Relaxed structures: Pmmn Ag3Sn(100) on P213 RhSi(111)

4 cells of Ag3Sn(100) on 3 of RhSi(111), with [010] along [1-21]; the film is strained by −4.0% and −4.9% in the plane and +5.9% along its normal. The learned potential PET-MAD placed the film on the substrate, for up to three pairs of terminations. DFT then relaxed up to 6 Å on each side of the interface, with the rest of the substrate held and the rest of the film rigid, and the same atoms of each slab alone.

The interface (60 Ag, 60 Rh, 60 Si and 20 Sn atoms), relaxed in r2SCAN+rVV10:
200
Lattice="0 11.4577 0 -9.9227 -5.7288 0 0 0 38.4" pbc="T T F"
Si -6.616 -3.809 6.601
Si -3.308 1.919 6.601
Si -0.001 7.648 6.601
Rh -9.917 -1.91 7.203
Rh -6.61 3.819 7.203
Rh -3.302 9.548 7.203
Si -7.716 -1.3 7.665
Si -4.926 -0.301 7.666
Si -7.187 1.611 7.663
Si -0.572 1.611 7.663
Si -4.409 4.428 7.665
Si -8.233 5.427 7.666
Si -1.618 5.427 7.666
Si -3.879 7.34 7.663
Si -1.101 10.157 7.665
Rh -8.237 -3.795 8.427
Rh -5.782 -2.417 8.425
Rh -9.123 0.497 8.423
Rh -2.508 0.497 8.423
Rh -4.929 1.934 8.427
Rh -9.09 3.312 8.425
Rh -2.475 3.312 8.425
Rh -5.816 6.226 8.423
Rh -1.622 7.663 8.427
Si -3.309 -1.908 9.449
Si -6.617 3.821 9.449
Si -0.001 3.82 9.449
Rh -6.612 0 9.682
Rh -9.919 5.729 9.682
Rh -3.304 5.729 9.682
Si -7.228 -2.261 10.366
Si -4.347 0.603 10.367
Si -8.265 1.662 10.369
Si -1.65 1.662 10.369
Si -3.921 3.468 10.366
Si -7.655 6.332 10.367
Si -1.04 6.332 10.367
Si -4.957 7.39 10.369
Si -0.613 9.197 10.366
Rh -9.236 -3.411 11.201
Rh -4.954 -1.753 11.201
Rh -8.966 -0.561 11.201
Rh -2.35 -0.561 11.201
Rh -5.928 2.318 11.201
Rh -8.262 3.976 11.201
Rh -1.647 3.976 11.201
Rh -5.658 5.168 11.201
Rh -2.621 8.047 11.201
Si -6.615 0 12.075
Si 0 0 12.075
Si -3.307 5.729 12.075
Rh -6.615 -3.819 12.254
Rh -3.307 1.91 12.254
Rh 0 7.638 12.254
Si -8.269 -2.161 13.069
Si -3.916 -0.351 13.069
Si -7.66 2.513 13.069
Si -1.045 2.513 13.069
Si -4.961 3.567 13.069
Si -7.224 5.377 13.069
Si -0.609 5.377 13.069
Si -4.353 8.242 13.069
Si -1.654 9.296 13.069
Rh -8.909 -4.404 13.909
Rh -5.975 -1.54 13.909
Rh -8.269 0.216 13.909
Rh -1.654 0.216 13.909
Rh -5.601 1.324 13.909
Rh -9.283 4.189 13.909
Rh -2.667 4.189 13.909
Rh -4.961 5.944 13.909
Rh -2.294 7.053 13.909
Si -3.306 1.917 14.78
Si -6.614 7.627 14.763
Si -0.017 7.622 14.769
Rh -6.609 3.82 14.93
Rh -0.004 3.814 14.943
Rh -3.3 9.546 14.937
Si -7.679 -1.314 15.752
Si -4.94 -0.255 15.768
Si -7.226 1.57 15.761
Si -0.623 1.574 15.774
Si -4.356 4.417 15.796
Si -8.257 5.458 15.771
Si -1.649 5.463 15.802
Si -3.915 7.293 15.791
Si -1.067 10.145 15.772
Rh -5.622 -2.473 16.54
Rh -8.946 3.237 16.533
Rh -8.28 -3.654 16.564
Rh -9.264 0.367 16.582
Rh -2.637 0.393 16.585
Rh -4.967 2.091 16.589
Rh -2.326 3.271 16.61
Rh -5.921 6.108 16.59
Rh -1.677 7.799 16.607
Si -6.597 3.812 17.447
Si -9.918 -1.904 17.508
Si -3.344 -1.924 17.48
Rh -6.62 0.008 17.617
Rh -0.027 -0.006 17.645
Rh -3.319 5.715 17.734
Si -7.273 -2.18 18.336
Si -0.663 9.27 18.418
Si -4.461 0.552 18.527
Si -8.186 1.622 18.451
Si -1.568 1.593 18.536
Si -7.751 6.281 18.481
Si -3.923 3.544 18.557
Si -1.148 6.255 18.6
Si -4.88 7.322 18.578
Rh -8.34 3.861 19.132
Rh -9.065 -3.4 19.24
Rh -5.102 -1.893 19.185
Rh -2.482 -0.478 19.222
Rh -9 -0.431 19.225
Rh -5.829 2.334 19.222
Rh -5.803 5.253 19.235
Rh -1.683 3.794 19.278
Rh -2.509 8.083 19.277
Ag -9.864 2.235 20.828
Ag -9.855 5.561 20.759
Sn -7.309 -1.841 21.114
Ag -7.303 0.999 21.289
Ag -7.298 6.758 21.282
Ag -4.71 -0.246 21.367
Ag -2.244 1.29 21.355
Sn -7.048 3.887 21.359
Ag -4.779 8.214 21.536
Sn -2.275 9.658 21.525
Ag -9.763 -0.394 21.826
Ag -4.764 2.478 21.789
Sn -2.361 4.021 21.802
Ag -4.796 5.452 21.801
Ag -2.296 6.809 21.757
Ag -9.706 -3.23 21.861
Ag -9.122 3.96 23.18
Ag -6.587 -3.205 23.845
Ag -6.542 -0.346 23.854
Ag -1.536 -0.332 23.905
Ag -4.08 -1.768 24.009
Ag -6.598 2.544 24.048
Ag -6.607 5.352 24.045
Sn -9.02 -4.73 24.132
Sn -4.056 1.032 24.108
Sn -9.012 1.173 24.069
Ag -1.565 2.503 24.114
Ag -1.507 8.333 24.12
Ag -8.999 -1.773 24.212
Ag -4.103 3.948 24.187
Ag -1.535 5.414 24.167
Sn -4.094 6.878 24.163
Ag -9.877 -3.195 26.583
Sn -7.381 -1.758 26.584
Ag -9.872 -0.322 26.584
Ag -4.911 -0.322 26.584
Ag -7.362 1.109 26.583
Ag -2.401 1.109 26.583
Ag -9.877 2.533 26.583
Ag -4.915 2.534 26.583
Sn -7.381 3.97 26.584
Sn -2.419 3.97 26.584
Ag -9.872 5.407 26.584
Ag -4.911 5.407 26.584
Ag -7.362 6.838 26.583
Ag -2.401 6.838 26.583
Ag -4.915 8.262 26.583
Sn -2.419 9.699 26.584
Sn -9.066 -4.616 29.072
Ag -6.574 -3.16 29.132
Ag -9.038 -1.752 29.123
Ag -4.077 -1.752 29.123
Ag -6.573 -0.346 29.131
Ag -1.611 -0.346 29.131
Sn -9.066 1.112 29.072
Sn -4.104 1.112 29.072
Ag -6.574 2.569 29.132
Ag -1.612 2.569 29.132
Ag -9.038 3.977 29.123
Ag -4.077 3.977 29.123
Ag -6.573 5.383 29.131
Ag -1.611 5.383 29.131
Sn -4.104 6.841 29.072
Ag -1.612 8.298 29.132
Ag -9.852 -3.189 31.58
Ag -9.852 -0.327 31.579
Ag -4.89 -0.327 31.579
Ag -7.36 1.107 31.635
Ag -2.399 1.107 31.635
Ag -9.852 2.539 31.58
Ag -4.891 2.539 31.58
Ag -9.852 5.401 31.579
Ag -4.89 5.401 31.579
Ag -7.36 6.836 31.635
Ag -2.399 6.836 31.635
Ag -4.891 8.268 31.58
Sn -7.359 -1.758 31.836
Sn -7.359 3.971 31.836
Sn -2.398 3.971 31.836
Sn -2.398 9.7 31.836

The strained slab of Pmmn Ag3Sn(100) alone (60 Ag and 20 Sn atoms), relaxed in r2SCAN+rVV10:
80
Lattice="0 11.4577 0 -9.9227 -5.7288 0 0 0 24" pbc="T T F"
Sn -7.398 -1.789 6.84
Sn -7.398 3.94 6.84
Sn -2.437 3.94 6.84
Sn -2.437 9.669 6.84
Ag -7.385 1.079 6.919
Ag -2.424 1.079 6.918
Ag -7.385 6.808 6.919
Ag -2.424 6.808 6.919
Ag -9.884 -3.213 6.987
Ag -9.885 -0.355 6.978
Ag -4.924 -0.354 6.976
Ag -9.884 2.516 6.986
Ag -4.923 2.516 6.987
Ag -9.885 5.374 6.977
Ag -4.924 5.374 6.977
Ag -4.923 8.244 6.986
Sn -9.057 -4.629 9.485
Ag -6.575 -3.183 9.46
Ag -9.06 -1.768 9.487
Ag -4.099 -1.768 9.486
Ag -6.566 -0.352 9.454
Ag -1.605 -0.352 9.454
Sn -9.057 1.1 9.486
Sn -4.095 1.1 9.485
Ag -6.575 2.546 9.461
Ag -1.614 2.546 9.46
Ag -9.06 3.961 9.486
Ag -4.099 3.961 9.486
Ag -6.566 5.377 9.454
Ag -1.605 5.376 9.454
Sn -4.095 6.829 9.486
Ag -1.614 8.275 9.46
Ag -9.902 -3.209 11.999
Sn -7.406 -1.772 11.999
Ag -9.897 -0.335 11.999
Ag -4.936 -0.335 11.999
Ag -7.387 1.095 11.999
Ag -2.426 1.095 11.999
Ag -9.902 2.52 11.999
Ag -4.94 2.52 11.999
Sn -7.406 3.957 11.999
Sn -2.444 3.957 11.999
Ag -9.897 5.394 11.999
Ag -4.936 5.394 11.999
Ag -7.387 6.824 11.999
Ag -2.426 6.824 11.999
Ag -4.94 8.249 11.999
Sn -2.444 9.686 11.999
Sn -9.091 -4.63 14.488
Ag -6.599 -3.173 14.548
Ag -9.063 -1.766 14.539
Ag -4.102 -1.766 14.539
Ag -6.598 -0.359 14.546
Ag -1.636 -0.359 14.546
Sn -9.091 1.099 14.488
Sn -4.129 1.099 14.488
Ag -6.599 2.556 14.548
Ag -1.637 2.556 14.548
Ag -9.063 3.963 14.539
Ag -4.102 3.963 14.539
Ag -6.598 5.37 14.546
Ag -1.636 5.37 14.546
Sn -4.129 6.828 14.488
Ag -1.637 8.285 14.548
Ag -9.877 -3.203 16.995
Ag -9.877 -0.341 16.995
Ag -4.915 -0.341 16.995
Ag -9.877 2.526 16.995
Ag -4.916 2.526 16.995
Ag -9.877 5.388 16.995
Ag -4.915 5.388 16.995
Ag -4.916 8.255 16.995
Ag -7.385 1.094 17.051
Ag -2.424 1.094 17.051
Ag -7.385 6.822 17.051
Ag -2.424 6.822 17.051
Sn -7.384 -1.772 17.252
Sn -7.384 3.957 17.252
Sn -2.423 3.957 17.252
Sn -2.423 9.686 17.252

The interface (60 Ag, 60 Rh, 60 Si and 20 Sn atoms), relaxed in r2SCAN+rVV10:
200
Lattice="0 11.4577 0 -9.9227 -5.7288 0 0 0 38.4" pbc="T T F"
Rh -6.614 -3.817 6.719
Rh -3.307 1.911 6.719
Rh 0.001 7.64 6.719
Si -8.134 -2.158 7.326
Si -3.979 -0.234 7.322
Si -7.723 2.399 7.319
Si -1.108 2.399 7.319
Si -4.826 3.571 7.326
Si -7.287 5.495 7.322
Si -0.672 5.495 7.322
Si -4.416 8.127 7.319
Si -1.519 9.3 7.326
Rh -9.03 -4.302 8.099
Rh -5.824 -1.48 8.101
Rh -8.292 0.065 8.102
Rh -1.677 0.065 8.102
Rh -5.722 1.427 8.099
Rh -9.131 4.249 8.101
Rh -2.516 4.249 8.101
Rh -4.985 5.794 8.102
Rh -2.415 7.156 8.099
Si -6.616 -3.813 9.01
Si -3.309 1.915 9.01
Si -0.001 7.644 9.01
Rh -9.92 -1.911 9.299
Rh -6.612 3.818 9.299
Rh -3.305 9.547 9.299
Si -7.648 -1.301 9.945
Si -4.966 -0.243 9.946
Si -7.225 1.548 9.945
Si -0.61 1.548 9.945
Si -4.341 4.428 9.945
Si -8.274 5.486 9.946
Si -1.659 5.486 9.946
Si -3.917 7.277 9.945
Si -1.033 10.157 9.945
Rh -8.252 -3.644 10.811
Rh -5.647 -2.488 10.812
Rh -9.256 0.408 10.811
Rh -2.641 0.408 10.811
Rh -4.945 2.084 10.811
Rh -8.954 3.241 10.812
Rh -2.339 3.241 10.812
Rh -5.949 6.136 10.811
Rh -1.637 7.813 10.811
Si -3.308 -1.909 11.688
Si -6.616 3.82 11.688
Si -0.001 3.82 11.688
Rh -6.615 0 11.844
Rh 0 0 11.844
Rh -3.307 5.729 11.844
Si -7.224 -2.261 12.659
Si -4.353 0.603 12.659
Si -8.269 1.658 12.659
Si -1.654 1.658 12.659
Si -3.916 3.468 12.659
Si -7.66 6.332 12.659
Si -1.045 6.332 12.659
Si -4.961 7.387 12.659
Si -0.609 9.197 12.659
Rh -9.283 -3.45 13.499
Rh -4.961 -1.694 13.499
Rh -8.909 -0.585 13.499
Rh -2.294 -0.585 13.499
Rh -5.975 2.279 13.499
Rh -8.269 4.035 13.499
Rh -1.654 4.035 13.499
Rh -5.601 5.144 13.499
Rh -2.667 8.008 13.499
Si -6.613 0.001 14.371
Si -3.306 5.724 14.372
Si -0.001 11.454 14.361
Rh -3.303 1.914 14.56
Rh -6.606 7.636 14.552
Rh -0.004 7.635 14.553
Si -8.234 -2.154 15.343
Si -7.668 2.492 15.345
Si -1.049 2.503 15.337
Si -4.931 3.567 15.348
Si -7.229 5.386 15.341
Si -0.619 5.396 15.342
Si -4.362 8.224 15.343
Si -1.641 9.3 15.343
Si -3.931 -0.327 15.351
Rh -8.896 -4.405 16.171
Rh -5.97 -1.542 16.192
Rh -8.26 0.22 16.189
Rh -1.651 0.224 16.19
Rh -5.597 1.328 16.188
Rh -9.287 4.184 16.18
Rh -2.669 4.186 16.218
Rh -4.949 5.943 16.206
Rh -2.296 7.051 16.201
Si -3.288 1.932 17.123
Si -6.611 7.607 17.088
Si -0.036 7.654 17.084
Rh -9.901 -1.888 17.156
Rh -3.324 -1.901 17.17
Rh -6.607 3.812 17.161
Si -0.612 1.652 17.99
Si -7.665 -1.308 18.108
Si -4.942 -0.258 18.108
Si -7.248 1.602 18.075
Si -4.35 4.311 18.107
Si -8.212 5.453 18.052
Si -1.579 5.496 18.068
Si -3.989 7.337 18.052
Si -1.11 10.101 18.054
Rh -8.313 -3.716 18.848
Rh -9.193 0.426 18.846
Rh -5.671 -2.433 18.859
Rh -2.507 0.404 18.89
Rh -5.029 2.021 18.878
Rh -9.012 3.337 18.855
Rh -2.228 3.361 18.927
Rh -5.86 6.008 18.898
Rh -1.804 7.785 18.908
Si -9.733 -1.827 19.598
Si -3.421 -1.783 19.611
Si -6.708 3.695 19.588
Ag -3.322 5.681 20.374
Ag -8.378 5.667 20.831
Sn -0.995 1.458 20.888
Ag -0.936 9.956 20.861
Sn -5.978 7.356 21.144
Sn -0.669 7.085 21.176
Sn -5.904 1.341 21.341
Ag -3.522 2.846 21.33
Ag -5.762 -1.44 21.496
Ag -8.314 -0.15 21.471
Ag -8.491 -3.003 21.61
Ag -3.306 -0.064 21.592
Ag -8.302 2.951 21.574
Ag -5.701 4.622 21.647
Ag -1.128 4.29 21.684
Ag -3.24 8.278 21.657
Ag -0.054 0.021 23.324
Ag -5.066 2.841 23.836
Ag -0.106 8.605 23.817
Ag -7.527 -4.343 23.901
Ag -7.547 1.441 23.921
Ag -2.551 1.441 23.924
Ag -0.061 5.731 23.933
Ag -4.995 8.572 23.927
Sn -7.526 -1.463 23.952
Sn -2.492 -1.42 24.002
Ag -5.005 -0.003 23.958
Ag -0.085 2.809 24.026
Sn -7.563 4.339 24.018
Sn -2.649 4.276 23.977
Ag -5.01 5.772 24.03
Ag -2.541 7.119 24.05
Ag -8.343 -2.865 26.452
Ag -5.833 -1.435 26.451
Ag -8.347 -0.01 26.451
Ag -3.386 -0.01 26.451
Sn -5.851 1.427 26.452
Sn -0.89 1.427 26.452
Ag -8.343 2.864 26.452
Ag -3.381 2.864 26.452
Ag -5.833 4.294 26.451
Ag -0.871 4.294 26.451
Ag -8.347 5.719 26.451
Ag -3.386 5.719 26.451
Sn -5.851 7.156 26.452
Sn -0.89 7.156 26.452
Ag -3.381 8.593 26.452
Ag -0.871 10.023 26.451
Sn -7.536 -1.431 28.94
Sn -2.575 -1.431 28.94
Sn -7.536 4.298 28.94
Sn -2.575 4.298 28.94
Ag -7.509 -4.296 28.991
Ag -5.043 -2.889 28.999
Ag -5.044 0.026 29
Ag -0.083 0.026 29
Ag -7.509 1.433 28.991
Ag -2.547 1.433 28.991
Ag -5.043 2.84 28.999
Ag -0.082 2.84 28.999
Ag -5.044 5.755 29
Ag -0.083 5.755 29
Ag -2.547 7.162 28.991
Ag -0.082 8.569 28.999
Ag -8.322 -2.871 31.447
Ag -8.322 -0.004 31.448
Ag -3.361 -0.004 31.448
Ag -8.322 2.858 31.447
Ag -3.361 2.858 31.447
Ag -8.322 5.725 31.448
Ag -3.361 5.725 31.448
Ag -3.361 8.587 31.447
Ag -5.83 -1.436 31.503
Ag -5.83 4.293 31.503
Ag -0.869 4.293 31.503
Ag -0.869 10.021 31.503
Sn -5.829 1.427 31.704
Sn -0.868 1.427 31.704
Sn -5.829 7.156 31.704
Sn -0.868 7.156 31.704

The interface (60 Ag, 60 Rh, 60 Si and 20 Sn atoms), relaxed in r2SCAN+rVV10:
200
Lattice="0 11.4577 0 -9.9227 -5.7288 0 0 0 38.4" pbc="T T F"
Si -8.103 -2.155 6.926
Si -3.995 -0.202 6.923
Si -7.739 2.373 6.922
Si -1.124 2.373 6.922
Si -4.795 3.573 6.926
Si -7.302 5.526 6.923
Si -0.687 5.526 6.923
Si -4.431 8.101 6.922
Si -1.488 9.302 6.926
Rh -8.887 -4.298 7.561
Rh -5.891 -1.604 7.56
Rh -8.366 0.188 7.562
Rh -1.75 0.188 7.562
Rh -5.58 1.43 7.561
Rh -9.199 4.125 7.56
Rh -2.584 4.125 7.56
Rh -5.058 5.916 7.562
Rh -2.272 7.159 7.561
Si -6.614 -3.814 8.338
Si -9.921 1.914 8.338
Si -3.306 1.914 8.338
Rh -9.919 -1.91 8.731
Rh -6.611 3.819 8.731
Rh -3.304 9.547 8.731
Si -7.654 -1.299 9.434
Si -4.965 -0.252 9.439
Si -7.219 1.553 9.438
Si -0.604 1.552 9.438
Si -4.347 4.43 9.434
Si -8.272 5.477 9.439
Si -1.657 5.477 9.439
Si -3.911 7.281 9.438
Si -1.039 10.159 9.434
Rh -8.257 -3.636 10.261
Rh -5.636 -2.488 10.261
Rh -9.26 0.397 10.262
Rh -2.645 0.397 10.262
Rh -4.949 2.093 10.261
Rh -8.944 3.241 10.261
Rh -2.329 3.241 10.261
Rh -5.953 6.126 10.262
Rh -1.642 7.822 10.261
Si -3.308 -1.909 11.151
Si -6.616 3.82 11.151
Si -0.001 3.82 11.151
Rh -9.921 -5.729 11.312
Rh -6.614 0 11.312
Rh -3.306 5.729 11.312
Si -7.224 -2.261 12.115
Si -4.353 0.603 12.115
Si -8.269 1.658 12.115
Si -1.654 1.658 12.115
Si -3.916 3.468 12.115
Si -7.66 6.332 12.115
Si -1.045 6.332 12.115
Si -4.961 7.387 12.115
Si -0.609 9.197 12.115
Rh -9.283 -3.45 12.955
Rh -4.961 -1.694 12.955
Rh -8.909 -0.585 12.955
Rh -2.294 -0.585 12.955
Rh -5.975 2.279 12.955
Rh -8.269 4.035 12.955
Rh -1.654 4.035 12.955
Rh -5.601 5.144 12.955
Rh -2.667 8.008 12.955
Si -6.615 0 13.821
Si 0 0 13.821
Si -3.307 5.729 13.821
Rh -6.622 -3.82 13.994
Rh -3.31 1.908 14
Rh -0.001 7.637 14.004
Si -8.267 -2.158 14.81
Si -3.933 -0.332 14.808
Si -7.675 2.491 14.802
Si -1.056 2.497 14.813
Si -4.947 3.567 14.808
Si -7.243 5.391 14.798
Si -0.628 5.387 14.81
Si -4.357 8.233 14.806
Si -1.635 9.307 14.808
Rh -5.992 -1.543 15.639
Rh -5.617 1.315 15.641
Rh -4.96 5.954 15.631
Rh -2.292 7.05 15.646
Rh -8.919 -4.408 15.651
Rh -8.279 0.216 15.667
Rh -1.656 0.235 15.671
Rh -9.296 4.195 15.653
Rh -2.686 4.182 15.658
Si -6.621 -3.818 16.503
Si -9.912 1.9 16.544
Si -3.318 1.905 16.548
Rh -3.309 -1.884 16.61
Rh -6.625 3.815 16.59
Rh -0.017 3.818 16.633
Si -7.679 -1.335 17.536
Si -4.988 -0.237 17.544
Si -4.361 4.399 17.532
Si -1.667 5.462 17.538
Si -3.921 7.297 17.52
Si -7.274 1.554 17.558
Si -0.634 1.556 17.572
Si -8.261 5.486 17.558
Si -1.06 10.164 17.56
Rh -8.25 -3.592 18.311
Rh -5.549 -2.519 18.289
Rh -5.018 2.163 18.308
Rh -8.891 3.238 18.32
Rh -6 6.085 18.283
Rh -1.652 7.89 18.315
Rh -9.358 0.323 18.384
Rh -2.753 0.359 18.388
Rh -2.27 3.211 18.365
Si -6.628 3.876 19.019
Si -9.882 -2.002 19.097
Si -3.294 9.526 19.052
Rh -6.66 -0.039 19.204
Rh -3.33 5.762 19.177
Rh -0.009 11.441 19.224
Sn -3.525 1.972 20.481
Sn -1.097 6.385 20.57
Ag -8.342 1.879 20.699
Ag -1.055 9.279 20.727
Sn -6.247 -2.337 20.825
Ag -6.027 6.268 21.037
Ag -8.649 -3.785 21.102
Ag -3.613 7.811 21.073
Ag -8.662 -0.868 21.185
Sn -8.454 4.745 21.209
Ag -3.575 -0.787 21.291
Ag -5.89 3.289 21.319
Ag -1.269 3.472 21.257
Ag -1.22 0.622 21.549
Ag -5.981 0.54 21.689
Ag -3.603 4.902 21.666
Ag -0.281 7.678 23.111
Ag -5.244 7.681 23.492
Ag -7.699 -2.345 23.588
Ag -7.721 6.275 23.649
Ag -7.77 3.341 23.673
Ag -0.313 4.854 23.669
Sn -2.723 9.118 23.654
Sn -7.792 0.528 23.822
Ag -2.803 0.517 23.839
Sn -0.247 2.012 23.8
Ag -2.723 3.392 23.833
Ag -0.279 10.484 23.785
Ag -5.211 -0.947 23.878
Ag -5.235 1.996 23.883
Sn -5.269 4.854 23.878
Ag -2.706 6.315 23.878
Ag -8.543 -3.772 26.273
Sn -6.063 -2.352 26.273
Ag -8.556 -0.934 26.272
Ag -3.571 -0.908 26.272
Ag -6.062 0.525 26.273
Ag -1.114 0.498 26.272
Sn -3.583 1.945 26.273
Ag -8.532 1.956 26.272
Ag -6.075 3.363 26.272
Ag -1.09 3.388 26.272
Sn -8.544 4.809 26.273
Ag -3.581 4.821 26.273
Sn -1.102 6.242 26.273
Ag -6.052 6.253 26.272
Ag -3.594 7.659 26.272
Ag -1.101 9.118 26.273
Ag -7.691 -2.345 28.82
Ag -5.24 -0.913 28.812
Sn -7.707 0.543 28.761
Ag -2.773 0.546 28.821
Ag -5.21 1.952 28.82
Sn -0.265 1.975 28.761
Ag -7.734 3.41 28.821
Ag -2.759 3.384 28.812
Sn -5.226 4.84 28.761
Ag -0.292 4.842 28.821
Ag -7.721 6.248 28.812
Ag -2.729 6.249 28.82
Ag -5.253 7.707 28.821
Ag -0.279 7.68 28.812
Sn -2.746 9.136 28.761
Ag -0.249 10.545 28.82
Ag -8.548 -3.792 31.268
Ag -8.555 -0.937 31.324
Ag -3.588 -0.927 31.269
Ag -6.067 0.504 31.268
Ag -1.113 0.496 31.324
Ag -8.55 1.938 31.269
Ag -6.075 3.36 31.324
Ag -1.108 3.37 31.269
Ag -3.586 4.801 31.268
Ag -6.069 6.234 31.269
Ag -3.594 7.657 31.324
Ag -1.106 9.097 31.268
Sn -6.074 -2.37 31.525
Sn -3.594 1.927 31.525
Sn -8.555 4.791 31.525
Sn -1.113 6.223 31.525
